Relaxed point defects in La3Zn3SbAs2O3 (C2/m)

Each is one defect in a periodic cell, named by the atoms that it adds and removes. Nearby atoms may have rearranged, and its site needn't be the most stable one. Unless it was free, the lattice is the bulk crystal's, which may come from another functional.

La in place of one O atom (As12La19O17Sb6Zn18, charge +3), loosely relaxed in r2SCAN:
72
Lattice="0 -12.4676 0 10.8067 -6.2338 0.0354 1.2373 -6.2338 10.8737" pbc="T T T"
O 1.07 -10.439 0.844
O 1.104 -6.182 0.821
O 8.406 -14.537 0.885
O 4.817 -12.567 0.884
O 8.526 -10.471 0.896
O 8.508 -6.169 0.914
O 4.796 -4.069 0.882
O 1.19 -2.061 0.873
La 9.569 -16.608 1.512
La 5.99 -14.556 1.485
La 2.402 -12.466 1.486
La 9.605 -12.487 1.49
La 9.574 -8.316 1.518
La 2.363 -4.108 1.483
La 6.302 -10.82 1.553
La 4.719 -8.367 1.59
La 6.258 -5.782 1.59
La 1.743 -8.31 1.687
As 3.576 -10.294 3.605
As 7.075 -8.344 3.634
As 3.559 -14.552 3.676
As 10.761 -10.324 3.732
Sb 3.573 -6.279 3.663
Sb 10.804 -18.693 3.805
As 7.19 -16.569 3.787
As 10.641 -14.561 3.884
Sb 7.223 -12.531 3.889
Zn 4.626 -12.444 4.336
Zn 8.253 -18.746 4.432
Zn 0.992 -6.192 4.386
Zn 4.824 -16.524 4.502
Zn 1.257 -14.634 4.542
Zn 1.244 -10.282 4.55
Zn 8.448 -10.278 4.565
Zn 8.401 -14.687 4.733
Zn 4.838 -8.409 4.765
Zn 3.587 -14.674 6.294
Zn 3.563 -10.259 6.35
Zn 7.2 -16.549 6.418
Zn 10.806 -14.64 6.442
Zn 10.81 -10.225 6.381
Zn 7.193 -8.424 6.356
Zn 11.028 -18.742 6.512
Zn 3.783 -6.275 6.468
Zn 7.41 -12.461 6.59
Sb 8.462 -18.721 7.124
Sb 4.819 -12.464 7.078
Sb 1.248 -6.218 7.09
As 4.85 -16.64 7.151
As 1.262 -10.369 7.185
As 8.479 -10.361 7.205
As 4.874 -8.343 7.239
As 1.334 -14.56 7.283
As 8.509 -14.578 7.265
La 6.162 -14.575 9.084
La 2.347 -12.28 9.328
La 9.656 -20.8 9.382
La 6.023 -18.695 9.388
La 2.403 -16.71 9.37
La 9.66 -16.591 9.391
La 9.63 -12.474 9.418
La 6.045 -10.375 9.39
La 2.423 -8.298 9.389
O 10.836 -22.871 9.983
O 7.23 -20.787 9.985
O 3.624 -18.69 9.988
O 10.835 -18.678 9.967
O 10.82 -14.532 10.025
O 3.617 -10.347 9.99
O 7.228 -16.621 10.086
O 7.191 -12.531 10.12
O 4.428 -14.657 10.649

La in place of one O atom (As12La19O17Sb6Zn18, charge +5), loosely relaxed in r2SCAN:
72
Lattice="0 -12.4676 0 10.8067 -6.2338 0.0354 1.2373 -6.2338 10.8737" pbc="T T T"
La 4.761 -8.351 0.757
O 8.42 -14.538 0.89
O 4.871 -12.523 0.933
O 8.426 -10.461 0.923
O 1.092 -10.378 0.898
O 1.119 -6.26 0.88
O 8.425 -6.158 0.92
O 4.881 -4.11 0.878
O 1.203 -2.075 0.882
La 9.579 -16.61 1.525
La 6.003 -14.553 1.493
La 2.395 -12.483 1.524
La 9.605 -12.464 1.517
La 2.368 -4.118 1.513
La 9.62 -8.323 1.566
La 6.272 -10.82 1.815
La 1.811 -8.333 1.783
La 6.272 -5.784 1.781
As 3.595 -10.283 3.529
As 7.118 -8.324 3.568
Sb 3.605 -6.302 3.607
As 3.546 -14.556 3.653
As 10.771 -10.338 3.742
Sb 10.796 -18.688 3.825
As 7.233 -16.539 3.824
As 10.694 -14.55 3.886
Sb 7.263 -12.595 3.97
Zn 4.62 -12.447 4.286
Zn 4.824 -16.525 4.436
Zn 1.044 -6.177 4.42
Zn 8.26 -18.744 4.478
Zn 1.242 -14.63 4.555
Zn 1.259 -10.306 4.571
Zn 8.453 -10.276 4.58
Zn 4.888 -8.418 4.595
Zn 8.481 -14.705 4.788
Zn 3.565 -14.653 6.234
Zn 3.553 -10.16 6.29
Zn 7.235 -16.592 6.393
Zn 10.823 -10.23 6.402
Zn 7.204 -8.415 6.407
Zn 3.762 -6.341 6.385
Zn 11.041 -18.728 6.549
Zn 10.856 -14.645 6.494
Zn 7.451 -12.429 6.64
As 4.823 -16.717 7.023
Sb 4.791 -12.35 6.971
Sb 1.262 -6.205 7.119
Sb 8.477 -18.718 7.184
As 1.293 -10.379 7.207
As 8.496 -10.342 7.248
As 4.893 -8.328 7.206
As 1.334 -14.56 7.276
As 8.538 -14.589 7.299
La 5.962 -14.596 8.598
La 9.678 -20.796 9.404
La 2.456 -16.637 9.419
La 9.701 -16.582 9.442
La 9.685 -12.492 9.447
La 2.413 -12.386 9.39
La 5.993 -10.304 9.397
La 2.45 -8.299 9.392
La 5.997 -18.673 9.451
O 10.854 -22.891 10.01
O 7.167 -20.761 9.994
O 3.658 -18.671 10.023
O 10.873 -18.64 10.002
O 3.645 -10.372 10.017
O 10.836 -14.536 10.062
O 4.113 -14.643 10.332
O 6.935 -16.269 10.356
O 6.97 -13 10.391

La in place of one O atom (As12La19O17Sb6Zn18, charge -1), loosely relaxed in r2SCAN:
72
Lattice="0 -12.4676 0 10.8067 -6.2338 0.0354 1.2373 -6.2338 10.8737" pbc="T T T"
O 1.092 -10.431 0.85
O 8.411 -14.547 0.886
O 4.813 -12.592 0.865
O 8.52 -10.462 0.858
O 1.093 -6.171 0.859
O 8.494 -6.167 0.893
O 4.799 -4.044 0.867
O 1.203 -2.074 0.885
La 6.176 -10.653 1.392
La 2.097 -8.31 1.426
La 6.126 -5.99 1.444
La 9.588 -16.605 1.496
La 6.007 -14.561 1.482
La 9.612 -12.485 1.484
La 2.432 -12.41 1.46
La 9.539 -8.322 1.506
La 2.397 -4.164 1.469
La 4.793 -8.346 2.258
Sb 10.802 -18.689 3.748
As 7.177 -16.566 3.725
As 3.553 -14.56 3.665
As 10.732 -14.554 3.739
As 10.76 -10.35 3.673
Sb 7.206 -12.492 3.812
As 3.542 -10.408 3.846
As 7.208 -8.34 3.829
Sb 3.566 -6.15 3.874
Zn 8.261 -18.673 4.396
Zn 4.644 -12.514 4.403
Zn 0.992 -6.209 4.371
Zn 1.236 -14.648 4.509
Zn 1.203 -10.278 4.547
Zn 4.863 -16.452 4.551
Zn 8.446 -14.652 4.619
Zn 8.475 -10.311 4.565
Zn 4.851 -8.4 5.008
Zn 3.582 -14.66 6.309
Zn 10.8 -10.286 6.32
Zn 7.199 -16.519 6.398
Zn 10.799 -14.659 6.404
Zn 7.219 -8.447 6.44
Zn 11.021 -18.72 6.469
Zn 7.411 -12.485 6.537
Zn 3.596 -10.331 6.459
Zn 3.819 -6.213 6.57
Sb 8.466 -18.711 7.112
Sb 1.249 -6.245 7.102
As 4.895 -16.574 7.242
As 1.273 -14.584 7.154
Sb 4.872 -12.521 7.163
As 1.262 -10.382 7.205
As 8.498 -10.401 7.216
As 8.482 -14.58 7.261
As 4.876 -8.336 7.394
La 2.445 -16.601 9.346
La 9.655 -20.795 9.378
La 6.036 -18.685 9.374
La 9.676 -16.602 9.359
La 2.418 -12.452 9.351
La 9.643 -12.472 9.397
La 6.057 -10.384 9.383
La 2.434 -8.313 9.429
La 6.045 -14.548 9.496
O 7.326 -16.736 9.914
O 3.486 -14.533 9.923
O 7.299 -12.357 9.926
O 10.83 -22.827 9.987
O 7.289 -20.787 9.983
O 3.631 -18.697 9.99
O 10.84 -18.739 9.97
O 10.848 -14.538 10.024
O 3.613 -10.369 9.998

La in place of one O atom (As12La19O17Sb6Zn18, charge +2, atomic moments summing to 1.8 μB), loosely relaxed in r2SCAN:
72
Lattice="0 -12.4676 0 10.8067 -6.2338 0.0354 1.2373 -6.2338 10.8737" pbc="T T T"
O 1.089 -6.168 0.827
O 8.419 -14.526 0.907
O 4.8 -12.577 0.897
O 1.068 -10.473 0.882
O 8.526 -10.438 0.905
O 8.514 -6.194 0.911
O 4.761 -4.033 0.882
O 1.203 -2.063 0.881
La 4.719 -8.328 1.418
La 9.566 -16.599 1.517
La 6.006 -14.558 1.496
La 2.41 -12.479 1.509
La 9.589 -12.484 1.505
La 9.598 -8.317 1.532
La 2.381 -4.117 1.486
La 6.3 -10.853 1.6
La 1.736 -8.317 1.621
La 6.275 -5.739 1.608
As 3.592 -10.282 3.575
As 7.096 -8.351 3.589
Sb 3.617 -6.299 3.639
As 3.563 -14.555 3.695
As 10.77 -10.341 3.743
Sb 10.796 -18.692 3.824
As 7.21 -16.556 3.833
As 10.686 -14.554 3.885
Sb 7.241 -12.559 3.96
Zn 4.621 -12.429 4.338
Zn 8.234 -18.76 4.426
Zn 1.049 -6.195 4.389
Zn 4.829 -16.531 4.507
Zn 1.254 -14.638 4.549
Zn 1.257 -10.281 4.533
Zn 8.437 -10.272 4.55
Zn 4.874 -8.411 4.682
Zn 8.45 -14.693 4.751
Zn 3.586 -14.674 6.31
Zn 3.583 -10.245 6.287
Zn 7.188 -8.427 6.347
Zn 7.203 -16.554 6.414
Zn 10.802 -10.231 6.393
Zn 3.786 -6.299 6.405
Zn 11.017 -18.71 6.528
Zn 10.826 -14.626 6.455
Zn 7.422 -12.466 6.622
Sb 8.462 -18.724 7.145
As 4.839 -16.67 7.137
Sb 4.814 -12.441 7.06
Sb 1.267 -6.196 7.107
As 1.287 -10.364 7.196
As 8.474 -10.355 7.232
As 4.88 -8.347 7.235
As 1.317 -14.554 7.273
As 8.517 -14.586 7.304
La 6.066 -14.588 9.009
La 2.362 -12.319 9.336
La 9.666 -20.798 9.408
La 6.021 -18.7 9.412
La 2.475 -16.639 9.417
La 9.651 -16.582 9.412
La 9.635 -12.473 9.427
La 6.025 -10.369 9.401
La 2.433 -8.296 9.385
O 10.833 -22.857 10.001
O 7.229 -20.786 9.991
O 3.642 -18.68 10.001
O 10.838 -18.673 9.979
O 10.838 -14.535 10.032
O 3.615 -10.358 9.984
O 7.175 -16.505 10.156
O 7.145 -12.64 10.193
O 4.143 -14.74 10.397

La in place of one O atom (As12La19O17Sb6Zn18, charge +4, atomic moments summing to 0.6 μB), loosely relaxed in r2SCAN:
72
Lattice="0 -12.4676 0 10.8067 -6.2338 0.0354 1.2373 -6.2338 10.8737" pbc="T T T"
O 1.126 -6.204 0.796
O 4.836 -4.072 0.822
O 8.412 -14.519 0.891
O 4.847 -12.562 0.935
O 1.061 -10.456 0.898
O 8.492 -10.457 0.93
O 8.471 -6.149 0.893
O 1.2 -2.059 0.877
La 4.807 -8.423 1.179
La 9.579 -16.601 1.524
La 6.001 -14.557 1.485
La 2.399 -12.475 1.52
La 9.627 -12.468 1.502
La 9.617 -8.312 1.549
La 2.371 -4.108 1.474
La 6.32 -10.869 1.723
La 1.778 -8.323 1.659
La 6.282 -5.731 1.695
As 3.59 -10.315 3.561
As 7.11 -8.343 3.566
Sb 3.613 -6.317 3.562
As 3.563 -14.572 3.674
As 10.775 -10.344 3.743
Sb 10.802 -18.7 3.818
As 7.229 -16.547 3.842
As 10.695 -14.56 3.875
Sb 7.263 -12.595 3.978
Zn 4.628 -12.462 4.338
Zn 1.05 -6.2 4.377
Zn 8.257 -18.754 4.454
Zn 4.825 -16.552 4.466
Zn 1.256 -14.642 4.545
Zn 1.255 -10.299 4.553
Zn 8.448 -10.282 4.562
Zn 4.87 -8.433 4.62
Zn 8.487 -14.711 4.803
Zn 3.574 -14.653 6.277
Zn 3.546 -10.212 6.299
Zn 7.21 -16.543 6.414
Zn 10.807 -10.211 6.4
Zn 7.193 -8.393 6.36
Zn 3.773 -6.288 6.352
Zn 11.013 -18.703 6.523
Zn 10.815 -14.593 6.464
Zn 7.422 -12.433 6.665
As 4.827 -16.684 7.064
Sb 4.803 -12.399 7.061
Sb 1.271 -6.173 7.089
Sb 8.457 -18.7 7.156
As 1.254 -10.335 7.186
As 8.476 -10.331 7.248
As 4.868 -8.306 7.173
As 8.514 -14.554 7.324
As 1.323 -14.531 7.277
La 6.006 -14.631 8.861
La 2.329 -12.276 9.307
La 5.962 -10.218 9.332
La 9.672 -20.781 9.396
La 6.022 -18.632 9.443
La 2.492 -16.632 9.425
La 9.625 -16.561 9.446
La 9.741 -12.464 9.419
La 2.431 -8.263 9.378
O 10.854 -22.861 9.996
O 7.185 -20.737 9.975
O 3.664 -18.668 10.01
O 10.828 -18.639 9.984
O 10.839 -14.514 10.046
O 3.625 -10.302 9.974
O 7.121 -16.464 10.245
O 4.185 -14.865 10.431
O 6.932 -13.148 10.553

La in place of one O atom (As12La19O17Sb6Zn18, charge -2, atomic moments summing to 0.5 μB), loosely relaxed in r2SCAN:
72
Lattice="0 -12.4676 0 10.8067 -6.2338 0.0354 1.2373 -6.2338 10.8737" pbc="T T T"
O 8.457 -14.468 0.888
O 4.812 -12.596 0.876
O 8.504 -10.468 0.864
O 1.092 -10.433 0.866
O 8.553 -6.254 0.883
O 1.097 -6.181 0.867
O 4.687 -4.018 0.85
O 1.201 -2.074 0.886
La 6.154 -10.662 1.404
La 2.105 -8.332 1.442
La 6.165 -5.904 1.37
La 9.517 -16.609 1.475
La 6.047 -14.619 1.455
La 9.62 -12.471 1.488
La 2.431 -12.415 1.461
La 9.544 -8.335 1.5
La 2.383 -4.164 1.463
La 4.823 -8.295 2.248
Sb 10.805 -18.681 3.739
As 10.731 -14.554 3.74
As 3.557 -14.537 3.673
As 10.76 -10.349 3.693
As 7.183 -16.553 3.761
Sb 7.197 -12.491 3.815
As 3.553 -10.37 3.821
As 7.226 -8.333 3.838
Sb 3.576 -6.125 3.874
Zn 8.27 -18.665 4.403
Zn 4.634 -12.479 4.4
Zn 0.999 -6.212 4.373
Zn 1.238 -14.641 4.514
Zn 1.213 -10.277 4.539
Zn 4.862 -16.427 4.557
Zn 8.45 -14.639 4.635
Zn 8.47 -10.313 4.568
Zn 4.863 -8.379 4.999
Zn 3.583 -14.661 6.314
Zn 10.801 -10.296 6.328
Zn 7.2 -16.523 6.39
Zn 10.797 -14.673 6.404
Zn 3.6 -10.333 6.438
Zn 7.219 -8.451 6.442
Zn 11.013 -18.732 6.459
Zn 7.408 -12.502 6.543
Zn 3.816 -6.213 6.57
Sb 8.466 -18.721 7.123
Sb 1.242 -6.257 7.109
As 4.893 -16.577 7.249
As 1.27 -14.592 7.16
Sb 4.87 -12.52 7.167
As 1.263 -10.397 7.192
As 8.494 -10.412 7.226
As 8.488 -14.586 7.278
As 4.872 -8.344 7.391
La 9.646 -20.82 9.398
La 6.035 -18.691 9.383
La 2.447 -16.604 9.362
La 9.671 -16.612 9.364
La 2.416 -12.459 9.36
La 9.633 -12.455 9.409
La 6.083 -10.378 9.387
La 2.43 -8.324 9.427
La 6.042 -14.554 9.507
O 7.326 -16.75 9.926
O 3.483 -14.539 9.936
O 7.254 -12.434 9.887
O 10.887 -22.823 9.974
O 7.264 -20.732 9.96
O 3.624 -18.708 9.993
O 10.852 -18.723 9.962
O 10.858 -14.569 10.01
O 3.577 -10.38 9.983

La in place of one As atom (As11La19O18Sb6Zn18, charge +2), relaxed in r2SCAN:
72
Lattice="0 -12.4676 0 10.8067 -6.2338 0.0354 1.2373 -6.2338 10.8737" pbc="T T T"
O 1.147 -10.28 0.841
O 1.18 -6.183 0.788
O 8.453 -14.524 0.852
O 4.76 -12.467 0.902
O 8.38 -10.343 0.89
O 4.724 -8.323 0.889
O 8.365 -6.163 0.891
O 4.77 -4.105 0.88
O 1.184 -1.992 0.856
La 2.372 -8.253 1.332
La 9.514 -16.585 1.416
La 9.6 -12.389 1.426
La 2.368 -4.087 1.447
La 5.981 -14.541 1.495
La 2.388 -12.421 1.452
La 6.003 -10.383 1.535
La 9.568 -8.236 1.504
La 5.969 -6.188 1.513
As 10.74 -10.16 3.632
As 7.234 -16.498 3.708
As 3.588 -14.582 3.652
As 3.751 -10.482 3.727
As 7.188 -8.268 3.657
Sb 3.53 -6.274 3.711
Sb 10.863 -18.374 3.817
Sb 7.434 -12.566 3.78
Zn 0.757 -6.144 4.044
Zn 4.926 -12.63 4.315
Zn 8.223 -18.629 4.408
Zn 9.09 -14.663 4.403
Zn 4.874 -16.552 4.536
Zn 1.233 -14.508 4.451
Zn 8.425 -10.24 4.497
La 1.498 -8.885 4.629
Zn 4.924 -8.394 4.559
Zn 2.339 -11.956 5.235
Zn 7.118 -16.408 6.281
Zn 3.494 -14.699 6.312
Zn 10.718 -10.269 6.254
Zn 7.18 -8.407 6.319
Zn 7.392 -12.443 6.446
Zn 3.656 -6.191 6.423
Zn 10.831 -18.699 6.566
Zn 10.306 -14.757 6.597
Zn 3.638 -10.214 6.735
Sb 1.045 -6.349 6.855
Sb 8.324 -18.643 7.13
As 1.178 -14.564 7.131
Sb 4.789 -12.489 7.072
As 4.775 -16.611 7.174
As 8.419 -10.347 7.184
As 4.859 -8.229 7.194
As 1.179 -10.359 7.263
As 8.176 -14.532 7.468
La 2.362 -16.593 9.309
La 2.361 -12.413 9.324
La 9.6 -20.752 9.35
La 5.982 -18.658 9.411
La 9.552 -16.563 9.422
La 5.977 -14.554 9.423
La 9.533 -12.447 9.374
La 6.024 -10.333 9.388
La 2.374 -8.249 9.378
O 10.796 -22.85 9.945
O 3.55 -14.512 9.933
O 7.218 -20.754 10.01
O 10.797 -18.657 9.961
O 3.565 -18.629 9.965
O 10.809 -14.487 10.034
O 7.16 -12.413 10.031
O 3.599 -10.306 9.961
O 7.169 -16.632 10.061

La in place of one As atom (As11La19O18Sb6Zn18, charge +4), relaxed in r2SCAN:
72
Lattice="0 -12.4676 0 10.8067 -6.2338 0.0354 1.2373 -6.2338 10.8737" pbc="T T T"
O 8.415 -14.588 0.816
O 1.17 -10.393 0.842
O 8.377 -10.404 0.816
O 4.803 -12.521 0.891
O 4.78 -8.381 0.862
O 8.383 -6.253 0.877
O 4.772 -4.212 0.886
O 1.197 -2.142 0.874
O 1.026 -6.42 1.099
La 9.451 -12.45 1.238
La 9.544 -16.671 1.412
La 2.459 -8.431 1.403
La 5.984 -14.617 1.466
La 2.403 -12.51 1.471
La 5.971 -10.427 1.474
La 9.57 -8.311 1.478
La 6.007 -6.285 1.485
La 2.395 -4.162 1.487
As 7.226 -16.671 3.624
As 3.643 -14.534 3.654
As 3.48 -10.347 3.714
As 7.16 -8.42 3.667
Sb 3.541 -6.297 3.745
Sb 10.78 -18.537 3.75
Sb 7.443 -12.607 3.784
As 10.898 -10.049 3.815
La 11.17 -12.832 4.193
Zn 8.241 -18.807 4.379
Zn 4.713 -12.435 4.427
Zn 4.959 -16.496 4.468
Zn 1.032 -10.05 4.504
Zn 8.633 -14.916 4.616
Zn 1.348 -14.278 4.569
Zn 8.483 -10.305 4.583
Zn 4.881 -8.519 4.617
Zn 2.321 -4.348 5.239
Zn 7.138 -16.627 6.293
Zn 3.492 -10.372 6.309
Zn 7.141 -8.479 6.344
Zn 10.69 -14.947 6.385
Zn 3.606 -14.69 6.385
Zn 10.94 -18.743 6.47
Zn 7.341 -12.551 6.48
Zn 10.671 -10.29 6.463
Zn 3.803 -6.449 6.486
Sb 8.396 -18.78 7.101
As 4.792 -16.741 7.107
Sb 4.806 -12.535 7.115
Sb 1.177 -6.367 7.062
As 8.399 -14.656 7.186
As 1.253 -14.633 7.171
As 8.38 -10.453 7.22
As 4.834 -8.482 7.236
As 1.242 -10.486 7.259
La 9.585 -20.876 9.308
La 9.591 -16.609 9.307
La 6.008 -18.772 9.392
La 2.422 -16.678 9.368
La 6.036 -14.625 9.362
La 2.398 -12.546 9.378
La 9.582 -12.521 9.376
La 6.019 -10.455 9.398
La 2.424 -8.403 9.4
O 10.798 -18.742 9.88
O 10.815 -22.927 9.956
O 7.202 -20.853 9.996
O 3.604 -18.74 9.984
O 7.18 -16.669 9.987
O 3.63 -14.589 9.961
O 10.822 -14.544 10.001
O 7.22 -12.539 9.997
O 3.558 -10.521 10.046

La in place of one As atom (As11La19O18Sb6Zn18, charge -2), loosely relaxed in r2SCAN:
72
Lattice="0 -12.4676 0 10.8067 -6.2338 0.0354 1.2373 -6.2338 10.8737" pbc="T T T"
O 8.178 -14.478 0.797
O 4.881 -8.253 0.831
O 1.244 -6.047 0.804
O 4.782 -12.41 0.909
O 1.464 -10.423 0.862
O 8.358 -10.339 0.905
O 8.323 -6.252 0.886
O 4.814 -4.112 0.896
O 1.17 -2.033 0.901
La 2.575 -8.124 1.342
La 9.255 -16.596 1.445
La 5.928 -14.505 1.492
La 9.646 -12.559 1.48
La 2.426 -12.466 1.493
La 6.009 -10.351 1.512
La 9.562 -8.332 1.541
La 5.98 -6.173 1.51
La 2.384 -4.073 1.487
La 0.618 -9.392 2.992
As 7.118 -16.512 3.727
As 3.523 -14.488 3.713
As 10.76 -10.392 3.717
As 7.13 -8.29 3.686
Sb 10.744 -18.642 3.835
Sb 7.211 -12.454 3.783
As 3.473 -10.272 3.797
Sb 3.509 -6.169 3.769
Zn 8.891 -14.576 4.13
Zn 0.761 -6.594 4.118
Zn 8.153 -18.64 4.394
Zn 4.652 -12.389 4.385
Zn 4.801 -16.486 4.497
Zn 1.191 -14.676 4.534
Zn 8.443 -10.246 4.51
Zn 4.812 -8.324 4.558
Zn 1.35 -10.608 5.257
Zn 10.775 -14.746 6.007
Zn 7.222 -16.363 6.298
Zn 10.806 -10.373 6.335
Zn 7.194 -8.42 6.341
Zn 3.593 -14.64 6.354
Zn 7.457 -12.519 6.471
Zn 3.634 -10.247 6.53
Zn 3.724 -6.185 6.461
Zn 10.98 -18.765 6.682
Sb 8.415 -18.658 7.11
Sb 4.879 -12.465 7.114
Sb 1.208 -6.318 7.093
As 4.882 -16.591 7.182
As 1.271 -14.625 7.202
As 8.467 -10.369 7.191
As 4.879 -8.267 7.198
As 8.561 -14.562 7.277
As 1.302 -10.434 7.585
La 6.136 -14.536 9.308
La 9.611 -20.76 9.356
La 6.004 -18.656 9.385
La 2.439 -16.591 9.418
La 9.639 -16.575 9.43
La 2.449 -12.475 9.391
La 9.611 -12.487 9.361
La 6.04 -10.329 9.383
La 2.434 -8.277 9.401
O 3.735 -14.518 9.913
O 10.787 -22.868 9.993
O 7.143 -20.717 9.969
O 10.822 -18.751 10.011
O 3.652 -18.703 9.981
O 7.218 -16.619 10.02
O 7.216 -12.399 9.986
O 3.719 -10.281 10.012
O 10.831 -14.535 10.076

La in place of one As atom (As11La19O18Sb6Zn18, charge -4), loosely relaxed in r2SCAN:
72
Lattice="0 -12.4676 0 10.8067 -6.2338 0.0354 1.2373 -6.2338 10.8737" pbc="T T T"
O 8.198 -14.327 0.812
O 1.245 -6.061 0.832
O 4.779 -12.406 0.933
O 1.701 -10.397 0.866
O 8.321 -10.326 0.921
O 4.887 -8.271 0.869
O 8.37 -6.398 0.925
O 4.658 -4.106 0.937
O 1.187 -2.038 0.921
La 9.021 -16.495 1.385
La 2.603 -8.117 1.374
La 5.931 -14.564 1.469
La 2.456 -12.491 1.508
La 9.673 -12.52 1.48
La 6.007 -10.351 1.529
La 9.569 -8.343 1.542
La 6.016 -6.098 1.491
La 2.365 -4.077 1.503
La 0.604 -9.477 2.921
As 3.526 -14.489 3.746
As 7.126 -8.283 3.715
Sb 10.73 -18.667 3.827
As 7.106 -16.473 3.802
Sb 7.211 -12.45 3.791
As 10.766 -10.42 3.756
As 3.476 -10.274 3.825
Sb 3.526 -6.161 3.799
Zn 8.944 -14.531 4.046
Zn 0.773 -6.672 4.108
Zn 8.147 -18.621 4.4
Zn 4.656 -12.385 4.407
Zn 1.19 -14.677 4.549
Zn 8.44 -10.24 4.518
Zn 4.791 -16.482 4.55
Zn 4.815 -8.32 4.587
Zn 1.321 -10.612 5.237
Zn 10.75 -14.771 5.983
Zn 7.214 -16.349 6.336
Zn 3.593 -14.627 6.392
Zn 10.818 -10.379 6.356
Zn 7.189 -8.413 6.353
Zn 7.467 -12.534 6.467
Zn 3.627 -10.247 6.525
Zn 3.696 -6.186 6.497
Zn 10.982 -18.775 6.682
Sb 8.415 -18.662 7.134
Sb 4.892 -12.452 7.131
Sb 1.175 -6.331 7.129
As 4.87 -16.592 7.22
As 1.268 -14.626 7.224
As 8.465 -10.369 7.195
As 4.875 -8.273 7.225
As 8.573 -14.554 7.313
As 1.302 -10.444 7.566
La 6.13 -14.544 9.336
La 9.564 -20.803 9.385
La 5.995 -18.644 9.403
La 9.649 -16.572 9.445
La 2.456 -12.464 9.408
La 9.568 -12.403 9.44
La 6.112 -10.337 9.437
La 2.431 -8.299 9.415
La 2.461 -16.581 9.463
O 3.751 -14.481 9.926
O 10.931 -22.839 10.02
O 7.07 -20.649 9.966
O 3.649 -18.737 9.994
O 10.85 -18.713 10.01
O 7.222 -16.622 10.034
O 7.148 -12.491 9.981
O 3.683 -10.305 10.009
O 10.871 -14.594 10.08

La in place of one As atom (As11La19O18Sb6Zn18, charge +3, atomic moments summing to 0.5 μB), relaxed in r2SCAN:
72
Lattice="0 -12.4676 0 10.8067 -6.2338 0.0354 1.2373 -6.2338 10.8737" pbc="T T T"
O 8.449 -14.517 0.85
O 1.148 -10.279 0.835
O 1.173 -6.217 0.806
O 4.759 -12.459 0.894
O 8.387 -10.349 0.885
O 4.73 -8.323 0.868
O 8.353 -6.166 0.883
O 4.756 -4.121 0.878
O 1.172 -2.003 0.858
La 2.4 -8.276 1.296
La 9.506 -16.583 1.413
La 2.386 -12.429 1.45
La 9.601 -12.392 1.42
La 2.357 -4.094 1.445
La 5.97 -14.545 1.487
La 6.009 -10.382 1.52
La 9.553 -8.235 1.491
La 5.967 -6.186 1.498
As 3.563 -14.582 3.645
As 10.694 -10.16 3.634
As 7.212 -16.506 3.687
As 3.752 -10.484 3.726
As 7.158 -8.262 3.651
Sb 3.488 -6.299 3.713
Sb 10.853 -18.369 3.82
Sb 7.428 -12.566 3.757
Zn 4.933 -12.646 4.304
Zn 0.874 -5.979 4.251
Zn 8.206 -18.631 4.401
Zn 9.052 -14.678 4.433
Zn 4.861 -16.537 4.543
Zn 1.207 -14.521 4.454
Zn 8.381 -10.236 4.518
La 1.512 -8.934 4.637
Zn 4.912 -8.421 4.593
Zn 2.384 -12.022 5.212
Zn 7.117 -16.442 6.255
Zn 3.483 -14.724 6.31
Zn 10.697 -10.235 6.284
Zn 7.198 -8.393 6.318
Zn 7.375 -12.422 6.415
Zn 3.702 -6.206 6.442
Zn 10.836 -18.684 6.554
Zn 10.372 -14.678 6.681
Zn 3.636 -10.216 6.742
Sb 1.091 -6.309 6.915
Sb 8.335 -18.64 7.129
As 1.18 -14.548 7.134
Sb 4.775 -12.5 7.053
As 4.787 -16.615 7.17
As 1.181 -10.34 7.245
As 8.409 -10.349 7.19
As 4.88 -8.239 7.205
As 8.179 -14.531 7.377
La 2.365 -16.59 9.313
La 2.358 -12.42 9.328
La 9.597 -20.752 9.352
La 5.985 -18.659 9.41
La 9.56 -16.563 9.415
La 6.001 -14.554 9.395
La 9.527 -12.438 9.369
La 6.018 -10.336 9.387
La 2.382 -8.257 9.388
O 10.791 -22.853 9.943
O 3.576 -14.514 9.907
O 7.213 -20.758 10.008
O 3.561 -18.634 9.967
O 10.8 -18.647 9.961
O 7.187 -16.621 10.041
O 10.801 -14.481 10.021
O 7.161 -12.422 10.015
O 3.585 -10.324 9.965
